Computed properties of BaCuCrAs2 (I-4m2)

The starting structure is a guess, made by putting other elements into another crystal's structure, and relaxing or resizing it with learned potentials.

The geometry is from PBEsol (our DFT code, 420 eV cutoff) under symmetry constraints. Single-point runs followed with the hybrid HSE06 (our DFT code) and MVS (VASP). Values from the machine-learned potential PET-OMat-S follow a separate relaxation.

Computing times, on virtual CPUs of a shared AMD EPYC server
Method | k-points | One run
PBEsol (our DFT code) | 10×10×10 | 1.9 min on 1 CPU
MVS (VASP) | 10×10×10 | not given
r2SCAN (GPAW) | 10×10×10 | not given
HSE06 (our DFT code) | 10×10×10 | 74 s on 16 CPUs
HISS (our DFT code) | 10×10×10 | 88 s on 16 CPUs
PET-OMat-S | n/a | under 1 s on 1 CPU
PBEsol+DMFT (w2dynamics) | 10×10×10 | not given
One run is the wall time to compute the 5-atom cell from scratch, at fixed geometry with those k-points, plus any analysis of its bands, orbitals and charges, which differs between methods. DMFT's k-points and times are for primitive cells, which can have fewer atoms, and one run covers its bands and all the iterations of its loop.

HSE06 tends to make a metal's bands too wide and its moments too large, so a GGA is often nearer to measurement. MVS is the meta-GGA “made very simple”, a forerunner of SCAN. The density of states is a broadened average over interpolated bands, and can be 20% or more from the value at the Fermi level itself. Bulk BaCuCrAs2 was computed with parallel spins. At its relaxed geometry under PBEsol, the lower of two antiparallel starts ends about 30 meV per magnetic atom higher, and no other order was tried.

Tetragonal, I-4m2 (No. 119), with a = 4.050 Å, c = 12.706 Å
Cr 2c (0, 1/2, 1/4)
Cu 2d (1/2, 0, 1/4)
As 4e (0, 0, 0.3569)
Ba 2a (0, 0, 0)

Property | Method and value
Formation energy (eV/atom) | PBEsol gives −0.526, PET-OMat-S gives −0.531
Spin moment per atom (μB) | PBEsol gives 0.60, HSE06 gives 0.60, MVS gives 0.60
Volume per atom (Å³) | PBEsol gives 20.84, PET-OMat-S gives 22.09
Bulk modulus (GPa) | PBEsol gives 63, PET-OMat-S gives 54
Density of states at E_F (states/eV per atom) | PBEsol gives 0.48, HSE06 gives 0.28, MVS gives 0.39
Shear modulus (GPa) | PBEsol gives 31, PET-OMat-S gives 29
Debye temperature from elasticity (K) | PBEsol gives 267, PET-OMat-S gives 259
Highest phonon at Γ (cm⁻¹) | PBEsol gives 262, PET-OMat-S gives 239

It has no band gap in PBEsol, and the states at the Fermi level are mainly Cr d and As p. It has none in HSE06 or HISS either. Dynamical mean-field theory (PBEsol+DMFT in w2dynamics; U = 4.5 eV and J = 0.7 eV on Cr d; a static U of 2 eV on As p) describes the paramagnet at 600 K. Such results depend on U and J, and some true Mott insulators stay metals. The paramagnet is a bad metal, in which d electrons of Cr scatter too strongly to form quasiparticles, so it has no mass enhancement. It has unscreened d moments of up to 3.0 μB.

At 0 K, PBEsol finds no imaginary vibration at the zone centre.